Relaxed structures: Pnma PtSi(101) on P-3m1 TiS2(0001)

4 cells of PtSi(101) on 12 of TiS2(0001), with [11-1] along [5-4-10]; the film is strained by +3.5% and −0.7% in the plane and −1.4% along its normal. The learned potential PET-MAD placed the film on the substrate, for up to three pairs of terminations. DFT then relaxed up to 6 Å on each side of the interface, with the rest of the substrate held and the rest of the film rigid, and the same atoms of each slab alone.

The interface (48 Pt, 96 S, 48 Si and 48 Ti atoms), relaxed in r2SCAN+rVV10:
240
Lattice="-1.7061 8.8651 0 -13.6487 0 0 0 0 46.08" pbc="T T F"
S -11.945 0.979 6.7
S -8.532 0.979 6.7
S -5.12 0.979 6.7
S -1.708 0.979 6.7
S -13.651 3.934 6.7
S -10.238 3.934 6.7
S -6.826 3.934 6.7
S -3.414 3.934 6.7
S -11.944 6.889 6.7
S -8.532 6.889 6.7
S -5.12 6.889 6.7
S -1.708 6.889 6.7
Ti -11.947 2.942 8.111
Ti -8.535 2.942 8.111
Ti -5.123 2.942 8.111
Ti -1.711 2.942 8.111
Ti -13.654 5.897 8.111
Ti -10.242 5.897 8.111
Ti -6.829 5.897 8.111
Ti -3.417 5.897 8.111
Ti -11.947 8.852 8.111
Ti -8.535 8.852 8.111
Ti -5.123 8.852 8.111
Ti -1.711 8.852 8.111
S -13.65 1.965 9.515
S -10.238 1.965 9.515
S -6.826 1.965 9.515
S -3.414 1.965 9.515
S -11.944 4.92 9.515
S -8.532 4.92 9.515
S -5.12 4.92 9.515
S -1.708 4.92 9.515
S -13.65 7.875 9.515
S -10.238 7.875 9.515
S -6.826 7.875 9.515
S -3.414 7.875 9.515
S -11.943 0.985 12.426
S -8.53 0.985 12.426
S -5.118 0.985 12.426
S -1.706 0.985 12.426
S -13.649 3.94 12.426
S -10.236 3.94 12.426
S -6.824 3.94 12.426
S -3.412 3.94 12.426
S -11.943 6.895 12.426
S -8.53 6.895 12.426
S -5.118 6.895 12.426
S -1.706 6.895 12.426
Ti -10.236 0 13.832
Ti -6.824 0 13.832
Ti -3.412 0 13.832
Ti 0 0 13.832
Ti -11.943 2.955 13.832
Ti -8.53 2.955 13.832
Ti -5.118 2.955 13.832
Ti -1.706 2.955 13.832
Ti -13.649 5.91 13.832
Ti -10.236 5.91 13.832
Ti -6.824 5.91 13.832
Ti -3.412 5.91 13.832
S -13.649 1.97 15.239
S -10.236 1.97 15.239
S -6.824 1.97 15.239
S -3.412 1.97 15.239
S -11.943 4.925 15.239
S -8.53 4.925 15.239
S -5.118 4.925 15.239
S -1.706 4.925 15.239
S -13.649 7.88 15.239
S -10.236 7.88 15.239
S -6.824 7.88 15.239
S -3.412 7.88 15.239
S -11.943 0.985 18.149
S -8.53 0.985 18.149
S -5.118 0.985 18.149
S -1.706 0.985 18.149
S -13.649 3.94 18.149
S -10.236 3.94 18.149
S -6.824 3.94 18.149
S -3.412 3.94 18.149
S -11.943 6.895 18.149
S -8.53 6.895 18.149
S -5.118 6.895 18.149
S -1.706 6.895 18.149
Ti -10.236 0 19.556
Ti -6.824 0 19.556
Ti -3.412 0 19.556
Ti 0 0 19.556
Ti -11.943 2.955 19.556
Ti -8.53 2.955 19.556
Ti -5.118 2.955 19.556
Ti -1.706 2.955 19.556
Ti -13.649 5.91 19.556
Ti -10.236 5.91 19.556
Ti -6.824 5.91 19.556
Ti -3.412 5.91 19.556
S -13.649 1.97 20.963
S -10.236 1.97 20.963
S -6.824 1.97 20.963
S -3.412 1.97 20.963
S -11.943 4.925 20.963
S -8.53 4.925 20.963
S -5.118 4.925 20.963
S -1.706 4.925 20.963
S -13.649 7.88 20.963
S -10.236 7.88 20.963
S -6.824 7.88 20.963
S -3.412 7.88 20.963
S -11.987 1.013 23.834
S -8.497 1.032 23.797
S -5.155 1.016 23.841
S -1.693 1.058 23.831
S -11.967 6.848 23.827
S -5.141 6.907 23.844
S -13.706 3.99 23.911
S -10.272 3.956 23.865
S -6.827 3.981 23.897
S -3.425 3.953 23.886
S -8.513 6.89 23.877
S -1.678 6.909 23.883
Ti -11.927 8.83 25.089
Ti -3.406 0.046 25.17
Ti -0.036 0.037 25.232
Ti -12.016 2.989 25.2
Ti -8.519 2.981 25.185
Ti -10.254 5.944 25.23
Ti -3.414 5.978 25.214
Ti -8.547 8.863 25.236
Ti -5.1 2.934 25.261
Ti -1.772 2.969 25.296
Ti -13.668 5.914 25.332
Ti -6.811 5.943 25.283
S -10.26 1.968 26.535
S -10.27 7.907 26.599
S -3.453 7.931 26.597
S -6.956 1.922 26.709
S -3.441 1.964 26.685
S -5.106 4.896 26.682
S -6.759 7.95 26.733
S -13.517 7.95 26.673
S -13.755 1.954 26.765
S -11.922 4.838 26.762
S -8.559 5.048 26.766
S -1.74 5.087 26.797
Si -10.347 1.899 28.809
Pt -4.952 4.209 29.032
Pt -5.953 8.3 29.035
Pt -12.788 8.39 29.026
Pt -1.069 1.665 29.078
Pt -7.865 1.804 29.063
Pt -11.784 3.958 29.075
Pt -8.838 6.004 29.1
Pt -2.034 6.066 29.103
Si -4.386 6.497 29.137
Si -7.343 4.111 29.219
Si -15.18 8.436 29.18
Si -10.241 8.07 29.47
Si -2.509 3.575 29.7
Si -5.554 1.344 29.789
Si -13.205 5.862 29.768
Si -2.862 0.839 30.424
Si -13.462 3.074 30.5
Si -10.548 5.3 30.526
Si -7.634 7.469 30.482
Si -11.544 0.361 31.18
Si -8.617 2.495 31.204
Pt -4.263 2.74 31.339
Si -5.587 4.799 31.257
Si -2.604 6.935 31.266
Pt -7.272 0.456 31.417
Pt -11.91 7.193 31.418
Pt -0.32 0.488 31.46
Pt -11.005 2.733 31.456
Pt -8.017 4.909 31.483
Pt -1.234 4.907 31.463
Pt -5.02 7.216 31.451
Pt -2.854 0.84 32.896
Pt -13.507 3.018 32.945
Pt -10.525 5.253 32.94
Pt -7.524 7.474 32.919
Pt -9.713 0.748 32.978
Pt -6.715 2.945 32.976
Pt -3.734 5.164 32.973
Pt -14.395 7.384 32.992
Si -5.289 1.008 33.09
Si -2.307 3.209 33.115
Si -12.957 5.438 33.107
Si -9.983 7.655 33.11
Si -0.381 0.525 33.818
Si -11.044 2.741 33.818
Si -8.058 4.957 33.818
Si -5.073 7.173 33.818
Si -8.383 2.094 34.538
Si -5.397 4.31 34.538
Si -2.411 6.527 34.538
Si -13.074 8.743 34.538
Si -3.441 1.613 35.276
Si -14.104 3.83 35.276
Si -11.118 6.046 35.276
Si -8.133 8.262 35.276
Pt -5.869 1.821 35.431
Pt -12.693 1.857 35.361
Pt -2.884 4.037 35.431
Pt -9.707 4.074 35.361
Pt -13.547 6.254 35.431
Pt -6.722 6.29 35.361
Pt -10.561 8.47 35.431
Pt -3.736 8.506 35.361
Pt -1.533 2.04 36.92
Pt -8.393 2.124 36.902
Pt -12.196 4.256 36.92
Pt -5.408 4.34 36.902
Pt -9.21 6.472 36.92
Pt -2.422 6.557 36.902
Pt -6.224 8.689 36.92
Pt -13.085 8.773 36.902
Si -0.123 0.033 37.149
Si -10.786 2.25 37.149
Si -7.8 4.466 37.149
Si -4.815 6.682 37.149
Si -5.829 1.708 37.869
Si -2.843 3.924 37.869
Si -13.506 6.141 37.869
Si -10.521 8.357 37.869
Si -3.138 1.071 38.711
Si -13.801 3.287 38.711
Si -10.816 5.504 38.711
Si -7.83 7.72 38.711
Pt -7.484 0.815 39.241
Pt -4.498 3.031 39.241
Pt -1.513 5.248 39.241
Pt -12.176 7.464 39.241
Pt -0.623 0.75 39.294
Pt -11.286 2.966 39.294
Pt -8.3 5.182 39.294
Pt -5.314 7.399 39.294
Si -11.862 0.62 39.387
Si -8.876 2.836 39.387
Si -5.891 5.052 39.387
Si -2.905 7.269 39.387

The strained slab of Pnma PtSi(101) alone (48 Pt and 48 Si atoms), relaxed in r2SCAN+rVV10:
96
Lattice="-1.7061 8.8651 0 -13.6487 0 0 0 0 24" pbc="T T F"
Si -10.227 2.169 6.743
Si -7.241 4.383 6.745
Si -4.256 6.599 6.746
Si -14.917 8.816 6.745
Pt -7.811 2.131 6.855
Pt -4.825 4.347 6.855
Pt -1.839 6.565 6.855
Pt -12.501 8.782 6.854
Pt -1.134 1.789 6.977
Pt -11.798 4.006 6.976
Pt -8.812 6.221 6.977
Pt -5.826 8.438 6.978
Si -5.568 1.432 7.557
Si -2.583 3.648 7.557
Si -13.246 5.865 7.557
Si -10.259 8.081 7.557
Si -2.819 0.928 8.324
Si -13.482 3.145 8.323
Si -10.497 5.361 8.323
Si -7.511 7.577 8.323
Si -11.534 0.341 9.023
Si -8.549 2.557 9.024
Si -5.563 4.773 9.024
Si -2.576 6.989 9.024
Pt -7.283 0.502 9.245
Pt -4.297 2.718 9.245
Pt -1.312 4.934 9.245
Pt -11.975 7.151 9.245
Pt -0.268 0.47 9.294
Pt -10.932 2.687 9.294
Pt -7.946 4.903 9.294
Pt -4.96 7.119 9.294
Pt -9.692 0.71 10.842
Pt -2.783 0.831 10.764
Pt -6.706 2.926 10.843
Pt -13.446 3.048 10.764
Pt -3.721 5.142 10.843
Pt -10.461 5.264 10.764
Pt -14.384 7.358 10.843
Pt -7.475 7.48 10.764
Si -5.235 1.004 10.93
Si -2.249 3.22 10.93
Si -12.912 5.436 10.93
Si -9.927 7.653 10.93
Si -0.349 0.515 11.643
Si -11.012 2.731 11.643
Si -8.027 4.947 11.643
Si -5.041 7.164 11.643
Si -8.351 2.084 12.364
Si -5.365 4.301 12.364
Si -2.38 6.517 12.364
Si -13.043 8.733 12.364
Si -3.41 1.603 13.101
Si -14.073 3.82 13.101
Si -11.087 6.036 13.101
Si -8.101 8.252 13.101
Pt -12.662 1.848 13.186
Pt -9.676 4.064 13.186
Pt -6.69 6.28 13.186
Pt -3.705 8.496 13.186
Pt -5.838 1.811 13.256
Pt -2.852 4.028 13.256
Pt -13.515 6.244 13.256
Pt -10.53 8.46 13.256
Pt -1.501 2.03 14.746
Pt -8.362 2.114 14.727
Pt -12.164 4.246 14.746
Pt -5.376 4.331 14.727
Pt -9.179 6.463 14.746
Pt -2.391 6.547 14.727
Pt -6.193 8.679 14.746
Pt -13.054 8.763 14.727
Si -0.091 0.024 14.974
Si -10.755 2.24 14.974
Si -7.769 4.456 14.974
Si -4.783 6.672 14.974
Si -5.797 1.698 15.694
Si -2.812 3.914 15.694
Si -13.475 6.131 15.694
Si -10.489 8.347 15.694
Si -3.107 1.061 16.536
Si -13.77 3.278 16.536
Si -10.784 5.494 16.536
Si -7.799 7.71 16.536
Pt -0.591 0.74 17.119
Pt -7.452 0.805 17.067
Pt -11.254 2.956 17.119
Pt -4.467 3.022 17.067
Pt -8.269 5.172 17.119
Pt -1.481 5.238 17.067
Pt -5.283 7.389 17.119
Pt -12.144 7.454 17.067
Si -11.83 0.61 17.212
Si -8.845 2.826 17.212
Si -5.859 5.043 17.212
Si -2.873 7.259 17.212
